Relaxed structures: In0.75Ga0.25As/In0.25Al0.75As0.5625Sb0.4375 on InP(001)

Each layer is strained to the substrate's lattice, and an alloy is one quasirandom cell.

A superlattice of the two layers (Al17As39Ga5In26Sb9), relaxed in r2SCAN:
96
Lattice="8.3226 0 0 0 8.3226 0 0 0 36.4052" pbc="T T T"
In 4.167 8.285 0.599
In 8.319 0.037 0.719
Ga 4.209 4.163 0.698
In 8.293 4.128 0.831
As 2.229 4.161 2.179
As 6.102 4.171 2.247
As 2.127 8.313 2.23
As 6.197 8.302 2.238
In 2.177 2.089 3.779
In 6.153 2.069 3.793
In 2.158 6.224 3.814
In 6.178 6.242 3.828
As 0.005 2.084 5.226
As 8.321 6.235 5.294
As 4.162 2.074 5.49
As 4.178 6.244 5.519
In 8.3 0.027 6.83
In 8.297 4.131 6.825
Ga 4.173 0.016 6.871
Ga 4.177 4.142 6.866
As 2.176 0 8.27
As 6.147 4.067 8.345
As 2.167 4.158 8.256
As 6.135 0.093 8.357
In 2.13 2.085 9.83
Ga 6.176 2.088 9.825
In 2.145 6.235 9.829
In 6.183 6.235 9.832
As 8.219 2.06 11.21
As 0.005 6.272 11.307
As 4.249 2.151 11.38
As 4.161 6.168 11.484
Ga 4.171 4.133 12.849
In 8.32 4.141 12.791
In 4.181 0.028 12.941
In 8.297 0.031 12.88
As 2.165 4.133 14.281
As 6.163 4.15 14.27
As 2.061 0.02 14.47
As 6.258 0.013 14.512
In 2.1 6.176 15.944
In 6.223 6.15 15.932
In 2.085 2.144 15.987
In 6.242 2.177 15.97
As 4.179 6.124 17.548
As 8.305 6.1 17.503
As 4.173 2.226 17.556
As 8.315 2.218 17.564
In 4.251 0.021 18.94
In 8.23 8.299 18.936
Al 4.175 4.171 19.044
Al 8.312 4.185 19.035
As 2.078 4.239 20.401
As 6.249 4.154 20.445
As 6.235 0.019 20.628
Sb 2.084 8.243 20.6
Al 6.248 2.131 21.93
Al 6.188 6.201 21.867
Al 2.164 6.074 22.026
In 2.049 2.223 22.092
As 4.307 2.194 23.422
As 4.232 6.106 23.356
As 8.149 2.11 23.514
Sb 8.278 6.223 23.493
In 4.247 8.301 24.846
Al 4.301 4.161 24.864
Al 8.192 0.121 24.973
Al 8.178 4.055 24.99
Sb 2.114 4.122 26.371
As 6.201 4.138 26.417
As 6.286 0.038 26.518
Sb 2.019 0.056 26.504
Al 6.256 6.209 27.765
Al 6.17 2.136 27.89
Al 2.057 6.206 27.969
Al 2.205 2.139 28.098
As 4.252 2.216 29.439
Sb 4.23 6.152 29.421
Sb 8.285 2.18 29.496
Sb 8.243 6.127 29.476
In 4.293 0.11 30.97
Al 4.221 4.076 31.055
Al 8.281 4.161 31.21
In 8.169 8.306 31.157
As 2.135 4.19 32.429
As 6.198 4.116 32.585
Sb 2.143 8.251 32.655
As 6.152 0.034 32.811
Al 2.247 6.044 34.032
Al 6.113 6.177 33.997
Al 6.213 2.137 34.127
In 2.084 2.217 34.174
Sb 0.012 6.187 35.413
As 4.189 6.079 35.534
As 8.199 2.132 35.572
As 4.263 2.206 35.631
